Relaxed structures from a DFT study of N on Si's site at the coherent twin boundary on (111) in SiC (F-43m)

They can include metastable forms and reference structures, such as a clean host or a free molecule. Learned potentials proposed many of the starting structures, and made any amorphous part.

A guest at one site (C168NSi167, charge +1), relaxed in r2SCAN:
336
Lattice="9.2414 -5.3355 0 0 10.671 0 0 0 35.2273" pbc="T T T"
Si 4.624 -2.669 -0.003
Si 4.617 2.666 -0.003
Si 0 5.34 -0.003
C 4.629 -2.672 1.898
C 7.702 -2.665 1.891
C 0 0.001 1.887
C 3.082 -0.001 1.891
C 6.161 0.001 1.887
C 1.539 2.671 1.891
C 4.612 2.664 1.898
C 7.699 2.668 1.891
C 0 5.345 1.898
C 3.08 5.336 1.887
C 6.159 5.334 1.891
C 1.542 8.004 1.891
Si 6.172 -3.563 2.52
Si 1.541 -0.889 2.502
Si 4.624 -0.891 2.51
Si 7.701 -0.884 2.51
Si 0 1.781 2.502
Si 3.069 1.773 2.52
Si 6.157 1.777 2.51
Si 4.617 4.445 2.51
Si 7.7 4.446 2.502
Si 1.54 4.452 2.51
Si 0 7.128 2.52
Si 3.084 7.113 2.51
C 6.185 -3.57 4.435
C 1.544 -0.891 4.397
C 4.627 -0.895 4.405
C 7.703 -0.88 4.405
C 0 1.784 4.397
C 3.057 1.765 4.435
C 6.152 1.777 4.405
C 4.614 4.441 4.405
C 7.697 4.445 4.397
C 1.538 4.456 4.405
C 0 7.142 4.435
C 3.089 7.112 4.405
Si 7.741 -4.469 5.033
Si 3.088 -1.782 5.021
Si 6.172 -1.782 5.029
Si 1.5 0.867 5.033
Si 4.611 0.882 5.029
Si 7.699 0.902 5.029
Si 0 3.567 5.021
Si 3.069 3.554 5.029
Si 6.153 3.553 5.021
Si 1.542 6.237 5.029
Si 4.63 6.217 5.029
Si 0 8.94 5.033
C 3.096 -1.787 6.91
C 6.189 -1.804 6.915
C 4.584 0.878 6.915
C 7.71 0.928 6.915
C 3.052 3.531 6.915
C 6.145 3.549 6.91
C 0 3.576 6.91
C 4.658 6.214 6.915
C 1.532 6.263 6.915
C 7.866 -4.541 6.974
C 1.375 0.795 6.974
C 0 9.084 6.974
N 0 0.001 7.529
Si 4.638 -2.677 7.55
Si 7.749 -2.678 7.563
Si 3.047 -0.035 7.563
Si 6.161 0.001 7.552
Si 1.492 2.657 7.563
Si 4.603 2.658 7.55
Si 7.687 2.716 7.563
Si 3.08 5.336 7.552
Si 6.195 5.3 7.563
Si 0 5.356 7.55
Si 1.554 8.051 7.563
C 0 0.001 9.243
C 4.624 -2.669 9.436
C 7.706 -2.659 9.435
C 3.085 -0.008 9.435
C 6.161 0.001 9.434
C 1.536 2.677 9.436
C 4.617 2.666 9.435
C 7.692 2.668 9.435
C 0 5.34 9.436
C 3.081 5.336 9.434
C 6.156 5.328 9.436
C 1.55 8.004 9.436
Si 7.695 -4.442 10.01
Si 1.547 0.893 10.01
Si 0 8.886 10.01
Si 3.087 -1.782 10.074
Si 6.16 -1.775 10.065
Si 4.623 0.889 10.065
Si 7.699 0.888 10.065
Si 0 3.565 10.074
Si 3.081 3.56 10.065
Si 6.154 3.554 10.074
Si 1.542 6.224 10.065
Si 4.618 6.224 10.065
C 7.719 -4.456 11.902
C 3.084 -1.78 11.946
C 6.164 -1.778 11.941
C 1.523 0.88 11.902
C 4.619 0.887 11.941
C 7.7 0.893 11.941
C 0 3.561 11.946
C 3.077 3.558 11.941
C 6.158 3.556 11.946
C 1.542 6.228 11.941
C 4.622 6.222 11.941
C 0 8.913 11.902
Si 6.167 -3.56 12.56
Si 1.54 -0.888 12.562
Si 4.623 -0.89 12.579
Si 7.701 -0.886 12.579
Si 0 1.778 12.562
Si 3.074 1.775 12.56
Si 6.158 1.778 12.579
Si 1.54 4.45 12.579
Si 4.618 4.445 12.579
Si 7.702 4.447 12.562
Si 0 7.122 12.56
Si 3.083 7.113 12.579
C 6.168 -3.561 14.444
C 1.539 -0.888 14.445
C 0 1.777 14.445
C 3.074 1.775 14.444
C 7.703 4.448 14.445
C 0 7.123 14.444
C 4.622 -0.89 14.457
C 7.701 -0.887 14.457
C 6.159 1.778 14.457
C 1.54 4.449 14.457
C 4.619 4.446 14.457
C 3.082 7.114 14.457
Si 4.625 -2.67 15.085
Si 7.704 -2.668 15.085
Si 0 0 15.083
Si 3.079 -0.001 15.085
Si 6.161 0 15.092
Si 1.538 2.668 15.085
Si 4.617 2.666 15.085
Si 7.701 2.67 15.085
Si 0 5.341 15.085
Si 3.081 5.336 15.092
Si 6.163 5.334 15.085
Si 1.541 8.006 15.085
C 4.624 -2.669 16.968
C 7.702 -2.668 16.967
C 0 0 16.966
C 3.08 0 16.967
C 6.161 0 16.972
C 1.54 2.667 16.967
C 4.618 2.666 16.968
C 7.701 2.669 16.967
C 0 5.339 16.968
C 3.081 5.336 16.972
C 6.162 5.335 16.967
C 1.54 8.005 16.967
Si 7.702 -4.446 17.601
Si 3.082 -1.779 17.6
Si 6.162 -1.779 17.603
Si 1.54 0.889 17.601
Si 4.62 0.889 17.603
Si 7.701 0.891 17.603
Si 0 3.558 17.6
Si 3.079 3.557 17.603
Si 6.16 3.557 17.6
Si 1.541 6.226 17.603
Si 4.622 6.224 17.603
Si 0 8.893 17.601
C 7.702 -4.446 19.485
C 3.081 -1.779 19.485
C 6.162 -1.779 19.486
C 1.54 0.889 19.485
C 4.62 0.889 19.486
C 7.701 0.89 19.486
C 0 3.558 19.485
C 3.08 3.557 19.486
C 6.161 3.557 19.485
C 1.54 6.226 19.486
C 4.622 6.225 19.486
C 0 8.893 19.485
Si 6.162 -3.557 20.118
Si 1.541 -0.889 20.117
Si 4.621 -0.889 20.118
Si 7.701 -0.889 20.118
Si 0 1.779 20.117
Si 3.08 1.778 20.118
Si 6.161 1.779 20.118
Si 1.54 4.447 20.118
Si 4.621 4.446 20.118
Si 7.701 4.446 20.117
Si 0 7.115 20.118
Si 3.081 7.114 20.118
C 6.161 -3.557 22.004
C 1.54 -0.889 22.003
C 4.621 -0.889 22.004
C 7.701 -0.889 22.004
C 0 1.779 22.003
C 3.08 1.779 22.004
C 6.161 1.779 22.004
C 1.54 4.447 22.004
C 4.621 4.446 22.004
C 7.701 4.446 22.003
C 0 7.115 22.004
C 3.081 7.114 22.004
Si 4.621 -2.668 22.633
Si 7.701 -2.667 22.633
Si 0 0 22.633
Si 3.081 0 22.633
Si 6.161 0 22.633
Si 1.54 2.668 22.633
Si 4.621 2.668 22.633
Si 7.701 2.668 22.633
Si 0 5.336 22.633
Si 3.081 5.336 22.633
Si 6.161 5.336 22.633
Si 1.54 8.004 22.633
C 4.621 -2.667 24.52
C 7.701 -2.667 24.52
C 0 0 24.52
C 3.08 0 24.52
C 6.161 0 24.52
C 1.54 2.668 24.52
C 4.621 2.668 24.52
C 7.701 2.668 24.52
C 0 5.336 24.52
C 3.08 5.336 24.52
C 6.161 5.336 24.52
C 1.54 8.004 24.52
Si 7.701 -4.446 25.153
Si 3.08 -1.778 25.153
Si 6.161 -1.778 25.153
Si 1.54 0.89 25.153
Si 4.621 0.89 25.153
Si 7.701 0.89 25.153
Si 0 3.557 25.153
Si 3.08 3.557 25.153
Si 6.161 3.557 25.153
Si 1.54 6.225 25.153
Si 4.621 6.225 25.153
Si 0 8.893 25.153
C 7.701 -4.446 27.048
C 3.08 -1.778 27.048
C 6.161 -1.778 27.048
C 1.54 0.89 27.048
C 4.621 0.89 27.048
C 7.701 0.89 27.048
C 0 3.557 27.048
C 3.08 3.557 27.048
C 6.161 3.557 27.048
C 1.54 6.225 27.048
C 4.621 6.225 27.048
C 0 8.893 27.048
Si 4.621 -2.667 27.673
Si 7.701 -2.667 27.673
Si 0 0 27.673
Si 3.08 0 27.673
Si 6.161 0 27.673
Si 1.54 2.668 27.673
Si 4.621 2.668 27.673
Si 7.701 2.668 27.673
Si 0 5.336 27.673
Si 3.08 5.336 27.673
Si 6.161 5.336 27.673
Si 1.54 8.004 27.673
C 4.621 -2.667 29.563
C 7.701 -2.667 29.564
C 0 0.001 29.564
C 3.08 0 29.564
C 6.161 0.001 29.564
C 1.54 2.668 29.564
C 4.621 2.668 29.563
C 7.701 2.668 29.564
C 0 5.336 29.563
C 3.08 5.336 29.564
C 6.161 5.336 29.564
C 1.54 8.004 29.564
Si 6.161 -3.556 30.188
Si 1.54 -0.889 30.189
Si 4.62 -0.889 30.189
Si 7.701 -0.889 30.189
Si 0 1.779 30.189
Si 3.08 1.779 30.188
Si 6.161 1.779 30.189
Si 1.54 4.447 30.189
Si 4.621 4.447 30.189
Si 7.701 4.447 30.189
Si 0 7.115 30.188
Si 3.08 7.115 30.189
C 6.161 -3.556 32.081
C 1.541 -0.889 32.083
C 4.62 -0.889 32.082
C 7.701 -0.889 32.082
C 0 1.78 32.083
C 3.08 1.779 32.081
C 6.161 1.779 32.082
C 1.54 4.447 32.082
C 4.62 4.447 32.082
C 7.7 4.447 32.083
C 0 7.115 32.081
C 3.08 7.115 32.082
Si 7.701 -4.445 32.705
Si 3.081 -1.778 32.706
Si 6.161 -1.778 32.704
Si 1.54 0.89 32.705
Si 4.62 0.89 32.704
Si 7.701 0.89 32.705
Si 0 3.559 32.706
Si 3.08 3.557 32.705
Si 6.16 3.557 32.706
Si 1.54 6.225 32.704
Si 4.621 6.226 32.704
Si 0 8.893 32.705
C 7.7 -4.445 34.6
C 3.082 -1.779 34.603
C 6.161 -1.778 34.599
C 1.541 0.89 34.6
C 4.62 0.89 34.599
C 7.701 0.89 34.599
C 0 3.56 34.603
C 3.08 3.558 34.599
C 6.159 3.556 34.603
C 1.54 6.226 34.599
C 4.621 6.225 34.599
C 0 8.893 34.6
Si 7.7 -2.666 35.221
Si 0 0.001 35.218
Si 3.081 0.001 35.221
Si 6.161 0.001 35.22
Si 1.54 2.669 35.221
Si 7.7 2.668 35.221
Si 3.08 5.336 35.22
Si 6.16 5.336 35.221
Si 1.541 8.003 35.221

A guest at one site (C168NSi167, charge +1), relaxed in r2SCAN:
336
Lattice="9.2414 -5.3355 0 0 10.671 0 0 0 35.2273" pbc="T T T"
C 4.621 -2.667 1.891
C 7.7 -2.666 1.889
C -0.001 0.001 1.887
C 3.081 0.001 1.887
C 6.161 0.001 1.891
C 1.54 2.669 1.887
C 4.621 2.669 1.889
C 7.7 2.669 1.891
C 0 5.337 1.891
C 3.08 5.337 1.891
C 6.16 5.336 1.891
C 1.54 8.003 1.889
Si 6.162 -3.557 2.513
Si 9.24 -3.555 2.506
Si 1.54 -0.889 2.506
Si 4.62 -0.888 2.511
Si 7.702 -0.888 2.513
Si 3.081 1.78 2.506
Si 6.16 1.779 2.513
Si 1.54 4.447 2.511
Si 4.619 4.447 2.513
Si 7.701 4.447 2.511
Si -0.001 7.117 2.513
Si 3.081 7.117 2.513
C 6.163 -3.558 4.412
C 1.54 -0.888 4.401
C 4.62 -0.888 4.408
C 7.704 -0.889 4.412
C -0.001 1.78 4.401
C 3.081 1.78 4.401
C 6.158 1.778 4.412
C 1.54 4.447 4.409
C 4.617 4.446 4.412
C 7.701 4.448 4.408
C -0.001 7.119 4.412
C 3.081 7.119 4.412
Si 7.706 -4.447 5.03
Si 3.079 -1.771 5.03
Si 6.162 -1.778 5.028
Si 1.54 0.891 5.003
Si 4.615 0.889 5.03
Si 7.701 0.891 5.031
Si 0.004 3.555 5.03
Si 3.076 3.555 5.03
Si 6.16 3.558 5.027
Si 1.54 6.227 5.027
Si 4.62 6.226 5.031
Si 0.001 8.9 5.03
C 7.715 -4.447 6.935
C 3.074 -1.764 6.935
C 6.159 -1.776 6.92
C 1.54 0.891 6.89
C 4.606 0.889 6.935
C 7.701 0.891 6.927
C 0.008 3.546 6.935
C 3.071 3.546 6.935
C 6.162 3.559 6.92
C 1.54 6.224 6.92
C 4.62 6.226 6.927
C 0.006 8.907 6.935
Si 4.615 -2.66 7.545
Si 7.697 -2.664 7.549
Si 6.152 0.002 7.545
Si 4.624 2.671 7.549
Si 7.706 2.676 7.545
Si 0.003 5.329 7.545
Si 3.077 5.329 7.545
Si 6.169 5.338 7.545
Si 1.54 8 7.549
Si 0.036 0.022 7.553
Si 3.044 0.022 7.553
Si 1.54 2.627 7.553
C 7.685 -2.658 9.443
C 4.593 -2.638 9.438
C 6.121 0.01 9.438
C 4.636 2.678 9.442
C 7.728 2.698 9.438
C 0.011 5.298 9.438
C 3.069 5.298 9.438
C 6.199 5.346 9.438
C 1.54 7.986 9.443
C 0.17 0.099 9.502
C 2.91 0.099 9.502
C 1.54 2.473 9.502
Si 7.735 -4.414 10.082
Si 6.144 -1.768 10.07
Si 9.231 -1.823 10.082
N 1.54 0.89 10.063
Si 4.586 0.922 10.082
Si 7.701 0.89 10.065
Si 3.09 3.513 10.082
Si 6.177 3.567 10.07
Si 1.54 6.207 10.07
Si 4.62 6.226 10.065
Si 0.044 8.907 10.082
Si 3.036 8.907 10.082
C 1.54 0.89 11.743
C 7.697 -4.444 11.947
C 6.157 -1.776 11.948
C 9.238 -1.775 11.947
C 4.624 0.891 11.947
C 7.701 0.89 11.942
C 3.083 3.56 11.947
C 6.164 3.56 11.948
C 9.24 3.554 11.947
C 1.54 6.221 11.948
C 4.62 6.225 11.942
C 3.081 8.889 11.947
Si 9.236 -3.554 12.528
Si 3.085 1.782 12.528
Si 1.54 9.776 12.528
Si 6.155 -3.554 12.579
Si 4.62 -0.889 12.581
Si 7.696 -0.886 12.579
Si 6.165 1.782 12.579
Si 1.54 4.447 12.581
Si 4.625 4.45 12.579
Si 7.7 4.447 12.581
Si 0 7.109 12.579
Si 3.08 7.109 12.579
C 1.54 -0.867 14.419
C 0.018 1.768 14.419
C 3.061 1.768 14.419
C 4.62 -0.889 14.456
C 7.702 -0.889 14.455
C 6.16 1.777 14.455
C 9.24 1.78 14.455
C 1.54 4.447 14.456
C 4.619 4.447 14.455
C 7.7 4.446 14.456
C 3.081 7.116 14.455
C 6.161 7.113 14.455
Si 4.622 -2.668 15.091
Si 7.707 -2.671 15.074
Si 0.001 0.001 15.078
Si 3.079 0.001 15.078
Si 6.161 -0.001 15.091
Si 1.54 2.667 15.078
Si 4.614 2.665 15.074
Si 7.699 2.668 15.091
Si 0 5.337 15.091
Si 3.079 5.337 15.091
Si 6.16 5.335 15.091
Si 1.54 8.01 15.074
C 4.622 -2.668 16.969
C 7.708 -2.672 16.957
C 0.001 0.001 16.96
C 3.078 0.001 16.96
C 6.161 -0.001 16.969
C 1.54 2.666 16.96
C 4.613 2.664 16.957
C 7.7 2.667 16.969
C 0 5.337 16.969
C 3.08 5.337 16.969
C 6.16 5.334 16.969
C 1.54 8.011 16.957
Si 3.081 -1.777 17.599
Si 6.164 -1.781 17.599
Si 1.54 0.889 17.598
Si 4.619 0.888 17.599
Si 7.701 0.889 17.604
Si 0.002 3.556 17.599
Si 3.078 3.556 17.599
Si 6.157 3.555 17.599
Si 9.24 3.559 17.599
Si 1.54 6.229 17.599
Si 4.62 6.225 17.604
Si 7.702 6.223 17.599
C 7.702 -4.447 19.481
C 3.08 -1.778 19.481
C 6.163 -1.78 19.481
C 1.54 0.889 19.481
C 4.62 0.888 19.481
C 7.701 0.889 19.485
C 0.001 3.556 19.481
C 3.079 3.556 19.481
C 6.158 3.555 19.481
C 1.54 6.227 19.481
C 4.62 6.224 19.485
C 0 8.893 19.481
Si 6.162 -3.558 20.116
Si 1.54 -0.889 20.116
Si 4.621 -0.89 20.114
Si 7.702 -0.89 20.116
Si 0 1.778 20.116
Si 3.08 1.778 20.116
Si 6.16 1.777 20.116
Si 1.54 4.447 20.114
Si 4.619 4.445 20.116
Si 7.7 4.445 20.114
Si 0 7.115 20.116
Si 3.08 7.115 20.116
C 6.161 -3.558 22
C 1.54 -0.89 22
C 4.621 -0.89 21.999
C 7.701 -0.89 22
C 0 1.778 22
C 3.08 1.778 22
C 6.16 1.778 22
C 1.54 4.446 21.999
C 4.62 4.445 22
C 7.7 4.445 21.999
C 0 7.114 22
C 3.08 7.114 22
Si 4.621 -2.668 22.632
Si 7.701 -2.668 22.632
Si 0 -0.001 22.631
Si 3.081 -0.001 22.631
Si 6.161 -0.001 22.632
Si 1.54 2.667 22.631
Si 4.62 2.667 22.632
Si 7.701 2.667 22.632
Si 0 5.335 22.632
Si 3.08 5.335 22.632
Si 6.161 5.335 22.632
Si 1.54 8.003 22.632
C 4.621 -2.668 24.517
C 7.701 -2.668 24.517
C 0 -0.001 24.517
C 3.081 -0.001 24.517
C 6.161 -0.001 24.517
C 1.54 2.667 24.517
C 4.621 2.667 24.517
C 7.701 2.667 24.517
C 0 5.335 24.517
C 3.08 5.335 24.517
C 6.161 5.335 24.517
C 1.54 8.003 24.517
Si 7.701 -4.447 25.152
Si 3.081 -1.779 25.152
Si 6.161 -1.779 25.152
Si 1.54 0.889 25.152
Si 4.621 0.889 25.152
Si 7.701 0.889 25.152
Si 0 3.557 25.152
Si 3.08 3.557 25.152
Si 6.161 3.556 25.152
Si 1.54 6.224 25.152
Si 4.621 6.224 25.152
Si 0 8.892 25.152
C 7.701 -4.447 27.045
C 3.081 -1.779 27.045
C 6.161 -1.779 27.045
C 1.54 0.889 27.045
C 4.621 0.889 27.045
C 7.701 0.889 27.045
C 0 3.557 27.045
C 3.08 3.557 27.045
C 6.161 3.557 27.045
C 1.54 6.225 27.045
C 4.621 6.225 27.045
C 0 8.892 27.045
Si 4.621 -2.668 27.672
Si 7.701 -2.668 27.672
Si 0 0 27.672
Si 3.08 0 27.672
Si 6.161 0 27.672
Si 1.54 2.668 27.672
Si 4.621 2.668 27.672
Si 7.701 2.668 27.672
Si 0 5.335 27.672
Si 3.081 5.335 27.672
Si 6.161 5.335 27.672
Si 1.54 8.003 27.672
C 4.621 -2.668 29.561
C 7.701 -2.668 29.561
C 0 0 29.561
C 3.08 0 29.561
C 6.161 0 29.561
C 1.54 2.668 29.561
C 4.621 2.668 29.561
C 7.701 2.668 29.561
C 0 5.336 29.561
C 3.081 5.336 29.561
C 6.161 5.336 29.561
C 1.54 8.003 29.561
Si 6.161 -3.557 30.188
Si 1.54 -0.889 30.188
Si 4.621 -0.889 30.188
Si 7.701 -0.889 30.188
Si 0 1.779 30.188
Si 3.081 1.779 30.188
Si 6.161 1.779 30.188
Si 1.54 4.446 30.188
Si 4.621 4.446 30.188
Si 7.701 4.446 30.188
Si 0 7.114 30.188
Si 3.081 7.114 30.188
C 6.161 -3.556 32.08
C 1.54 -0.889 32.08
C 4.621 -0.889 32.08
C 7.701 -0.889 32.08
C 0 1.779 32.08
C 3.081 1.779 32.08
C 6.161 1.779 32.08
C 1.54 4.447 32.08
C 4.621 4.447 32.08
C 7.701 4.447 32.08
C 0 7.114 32.08
C 3.08 7.114 32.08
Si 7.701 -4.446 32.705
Si 3.081 -1.778 32.705
Si 6.161 -1.778 32.705
Si 1.54 0.89 32.704
Si 4.621 0.89 32.705
Si 7.701 0.89 32.705
Si 0 3.558 32.705
Si 3.081 3.558 32.705
Si 6.161 3.558 32.705
Si 1.54 6.225 32.705
Si 4.621 6.225 32.705
Si 0 8.893 32.705
C 7.701 -4.445 34.598
C 3.081 -1.778 34.598
C 6.16 -1.777 34.598
C 1.54 0.89 34.597
C 4.621 0.89 34.598
C 7.701 0.89 34.599
C 0 3.558 34.598
C 3.081 3.558 34.598
C 6.161 3.558 34.598
C 1.54 6.225 34.598
C 4.621 6.226 34.599
C 0 8.893 34.598
Si 4.621 -2.667 35.222
Si 7.7 -2.666 35.221
Si 0 0.001 35.22
Si 3.081 0.001 35.22
Si 6.161 0.001 35.222
Si 1.54 2.669 35.22
Si 4.621 2.669 35.221
Si 7.701 2.668 35.222
Si 0 5.337 35.222
Si 3.08 5.337 35.222
Si 6.161 5.336 35.222
Si 1.54 8.003 35.221

A guest at one site (C168NSi167, charge +1), relaxed in r2SCAN:
336
Lattice="9.2414 -5.3355 0 0 10.671 0 0 0 35.2273" pbc="T T T"
Si 7.712 -2.673 0.005
Si 4.609 2.662 0.005
Si 1.54 8.018 0.005
C 4.629 -2.669 1.89
C 7.725 -2.681 1.92
C 3.084 -0.001 1.882
C 6.167 -0.005 1.89
C 1.54 2.673 1.882
C 4.596 2.655 1.92
C 7.693 2.666 1.89
C 0.002 5.345 1.89
C 3.078 5.345 1.89
C 6.155 5.33 1.89
C 9.238 5.334 1.882
C 1.54 8.032 1.92
Si 4.628 -0.893 2.507
Si 7.712 -0.892 2.513
Si 1.54 -0.841 2.52
Si 0.041 1.755 2.52
Si 3.039 1.755 2.52
Si 6.152 1.771 2.513
Si 9.239 1.791 2.513
Si 4.609 4.443 2.513
Si 7.694 4.443 2.507
Si 1.54 4.455 2.507
Si 3.083 7.126 2.513
Si 6.17 7.107 2.513
C 6.196 -3.567 4.4
C 4.634 -0.896 4.397
C 7.728 -0.914 4.4
C 6.126 1.768 4.4
C 4.594 4.422 4.4
C 7.688 4.439 4.397
C 1.54 4.462 4.397
C 0.008 7.15 4.4
C 3.072 7.15 4.4
C 1.54 -0.702 4.463
C 0.161 1.686 4.463
C 2.919 1.686 4.463
Si 6.177 -1.787 5.029
Si 3.091 -1.734 5.043
N 1.54 0.89 5.028
Si 4.588 0.859 5.043
Si 7.701 0.89 5.032
Si 0.043 3.544 5.043
Si 3.037 3.544 5.043
Si 6.145 3.548 5.029
Si 9.231 3.601 5.043
Si 1.54 6.243 5.029
Si 4.621 6.225 5.032
Si 7.734 6.194 5.043
C 1.54 0.889 6.707
C 3.085 -1.781 6.909
C 6.164 -1.78 6.907
C 4.625 0.887 6.909
C 7.701 0.889 6.908
C 0 3.562 6.909
C 3.081 3.562 6.909
C 6.158 3.555 6.907
C 9.238 3.554 6.909
C 1.54 6.229 6.907
C 4.621 6.225 6.908
C 7.697 6.223 6.909
Si 4.627 -2.67 7.546
Si 7.701 -2.667 7.544
Si 3.085 -0.002 7.495
Si 6.166 -0.004 7.546
Si 1.54 2.673 7.495
Si 4.621 2.668 7.544
Si 7.695 2.666 7.546
Si 0.002 5.342 7.546
Si 3.079 5.342 7.546
Si 6.157 5.332 7.546
Si 9.237 5.333 7.495
Si 1.54 8.003 7.544
C 4.62 -2.667 9.428
C 7.7 -2.667 9.424
C 0.017 0.009 9.392
C 3.064 0.009 9.392
C 6.16 0 9.428
C 1.541 2.649 9.392
C 4.623 2.669 9.424
C 7.702 2.669 9.428
C 0.001 5.334 9.428
C 3.08 5.334 9.428
C 6.163 5.335 9.428
C 1.541 8.001 9.424
Si 7.706 -4.445 10.048
Si 3.077 -1.776 10.048
Si 4.617 0.891 10.048
Si 0.001 3.552 10.048
Si 3.08 3.552 10.048
Si 0.004 8.895 10.048
Si 6.16 -1.778 10.061
Si 1.541 0.889 10.051
Si 7.701 0.889 10.062
Si 6.162 3.557 10.061
Si 1.541 6.223 10.061
Si 4.621 6.225 10.062
C 7.706 -4.449 11.93
C 3.081 -1.774 11.93
C 6.163 -1.779 11.939
C 1.541 0.889 11.93
C 4.617 0.887 11.93
C 7.701 0.889 11.939
C 0.004 3.554 11.93
C 3.077 3.554 11.93
C 6.16 3.556 11.939
C 1.541 6.226 11.939
C 4.621 6.225 11.939
C 0 8.897 11.93
Si 6.163 -3.559 12.57
Si 1.541 -0.888 12.569
Si 4.621 -0.89 12.57
Si 7.704 -0.891 12.57
Si 0.002 1.777 12.569
Si 3.079 1.777 12.569
Si 6.159 1.777 12.57
Si 1.541 4.446 12.57
Si 4.619 4.445 12.57
Si 7.701 4.446 12.57
Si 0 7.116 12.57
Si 3.081 7.116 12.57
C 6.163 -3.558 14.452
C 1.541 -0.889 14.451
C 4.621 -0.89 14.452
C 7.703 -0.89 14.452
C 0.001 1.778 14.451
C 3.08 1.778 14.451
C 6.16 1.777 14.452
C 1.541 4.446 14.452
C 4.619 4.445 14.452
C 7.701 4.446 14.452
C 0 7.116 14.452
C 3.081 7.116 14.452
Si 4.622 -2.668 15.086
Si 7.702 -2.669 15.086
Si 0 0 15.086
Si 3.081 0 15.086
Si 6.162 -0.001 15.086
Si 1.541 2.668 15.086
Si 4.62 2.667 15.086
Si 7.701 2.668 15.086
Si 0.001 5.336 15.086
Si 3.08 5.336 15.086
Si 6.161 5.335 15.086
Si 1.54 8.004 15.086
C 4.621 -2.668 16.97
C 7.702 -2.668 16.97
C 0 0 16.97
C 3.081 0 16.97
C 6.161 -0.001 16.97
C 1.54 2.668 16.97
C 4.621 2.667 16.97
C 7.701 2.668 16.97
C 0 5.336 16.97
C 3.08 5.336 16.97
C 6.161 5.335 16.97
C 1.54 8.004 16.97
Si 7.701 -4.447 17.602
Si 3.081 -1.779 17.602
Si 6.161 -1.779 17.602
Si 1.54 0.889 17.602
Si 4.621 0.889 17.602
Si 7.701 0.889 17.602
Si 0 3.557 17.602
Si 3.08 3.557 17.602
Si 6.161 3.557 17.602
Si 1.54 6.225 17.602
Si 4.621 6.225 17.602
Si 0 8.892 17.602
C 7.701 -4.446 19.487
C 3.081 -1.778 19.487
C 6.161 -1.779 19.488
C 1.54 0.889 19.487
C 4.621 0.889 19.487
C 7.701 0.889 19.488
C 0 3.557 19.487
C 3.08 3.557 19.487
C 6.161 3.557 19.488
C 1.54 6.225 19.488
C 4.621 6.225 19.488
C 0 8.893 19.487
Si 6.161 -3.557 20.118
Si 1.54 -0.889 20.118
Si 4.621 -0.889 20.118
Si 7.701 -0.889 20.118
Si 0 1.779 20.118
Si 3.081 1.779 20.118
Si 6.161 1.779 20.118
Si 1.54 4.446 20.118
Si 4.621 4.446 20.118
Si 7.701 4.446 20.118
Si 0 7.114 20.118
Si 3.081 7.114 20.118
C 6.161 -3.557 22.006
C 1.54 -0.889 22.006
C 4.621 -0.889 22.006
C 7.701 -0.889 22.006
C 0 1.779 22.006
C 3.08 1.779 22.006
C 6.161 1.779 22.006
C 1.54 4.447 22.006
C 4.621 4.447 22.006
C 7.701 4.447 22.006
C 0 7.114 22.006
C 3.08 7.114 22.006
Si 4.621 -2.667 22.634
Si 7.701 -2.667 22.634
Si 0 0 22.634
Si 3.08 0 22.634
Si 6.161 0 22.634
Si 1.54 2.668 22.634
Si 4.621 2.668 22.634
Si 7.701 2.668 22.634
Si 0 5.336 22.634
Si 3.08 5.336 22.634
Si 6.161 5.336 22.634
Si 1.54 8.004 22.634
C 4.62 -2.667 24.523
C 7.701 -2.667 24.523
C 0 0.001 24.523
C 3.08 0.001 24.523
C 6.161 0.001 24.523
C 1.54 2.668 24.523
C 4.62 2.668 24.523
C 7.701 2.668 24.523
C 0 5.336 24.523
C 3.08 5.336 24.523
C 6.161 5.336 24.523
C 1.54 8.004 24.523
Si 7.701 -4.446 25.154
Si 3.08 -1.778 25.154
Si 6.161 -1.778 25.154
Si 1.54 0.89 25.154
Si 4.62 0.89 25.154
Si 7.701 0.89 25.154
Si 0 3.558 25.154
Si 3.08 3.558 25.154
Si 6.161 3.558 25.154
Si 1.54 6.225 25.154
Si 4.62 6.225 25.154
Si 0 8.893 25.154
C 7.701 -4.445 27.05
C 3.08 -1.778 27.05
C 6.161 -1.778 27.05
C 1.54 0.89 27.051
C 4.62 0.89 27.05
C 7.701 0.89 27.051
C 0 3.558 27.05
C 3.08 3.558 27.05
C 6.161 3.558 27.05
C 1.54 6.226 27.05
C 4.62 6.226 27.051
C 0 8.893 27.05
Si 4.62 -2.667 27.673
Si 7.701 -2.667 27.673
Si -0.001 0.001 27.674
Si 3.08 0.001 27.674
Si 6.161 0.001 27.673
Si 1.54 2.669 27.674
Si 4.62 2.669 27.673
Si 7.701 2.669 27.673
Si 0 5.336 27.673
Si 3.08 5.336 27.673
Si 6.161 5.336 27.673
Si 1.54 8.004 27.673
C 4.62 -2.667 29.566
C 7.701 -2.667 29.566
C -0.001 0.001 29.567
C 3.081 0.001 29.567
C 6.161 0.001 29.566
C 1.54 2.669 29.567
C 4.62 2.669 29.566
C 7.701 2.669 29.566
C 0 5.337 29.566
C 3.08 5.337 29.566
C 6.161 5.336 29.566
C 1.54 8.004 29.566
Si 6.161 -3.556 30.189
Si 1.54 -0.889 30.19
Si 4.621 -0.889 30.191
Si 7.701 -0.888 30.189
Si -0.001 1.78 30.19
Si 3.08 1.78 30.19
Si 6.16 1.78 30.189
Si 1.54 4.448 30.191
Si 4.62 4.447 30.189
Si 7.7 4.447 30.191
Si 0 7.115 30.189
Si 3.08 7.115 30.189
C 6.161 -3.556 32.084
C 1.54 -0.889 32.084
C 4.622 -0.889 32.088
C 7.701 -0.888 32.084
C -0.001 1.78 32.084
C 3.081 1.78 32.084
C 6.16 1.779 32.084
C 1.54 4.45 32.088
C 4.62 4.447 32.084
C 7.699 4.446 32.088
C 0 7.115 32.084
C 3.08 7.115 32.084
Si 7.7 -4.445 32.706
Si 3.081 -1.778 32.706
Si 6.164 -1.78 32.709
Si 1.54 0.89 32.703
Si 4.621 0.89 32.706
Si 7.701 0.89 32.705
Si -0.001 3.559 32.706
Si 3.081 3.559 32.706
Si 6.157 3.556 32.709
Si 1.54 6.23 32.709
Si 4.62 6.226 32.705
Si -0.001 8.893 32.706
C 3.083 -1.778 34.603
C 6.169 -1.782 34.61
C 1.54 0.89 34.599
C 4.622 0.888 34.603
C 7.701 0.89 34.6
C 0.001 3.56 34.603
C 3.079 3.56 34.603
C 6.152 3.553 34.61
C 9.239 3.558 34.603
C 1.54 6.235 34.61
C 4.62 6.226 34.6
C 7.7 6.224 34.603
Si 9.24 -5.335 35.215
Si 4.625 -2.669 35.223
Si 3.081 0 35.215
Si 6.164 -0.002 35.223
Si 1.54 2.67 35.215
Si 7.697 2.667 35.223
Si 0 5.341 35.223
Si 3.08 5.341 35.223
Si 6.157 5.334 35.223
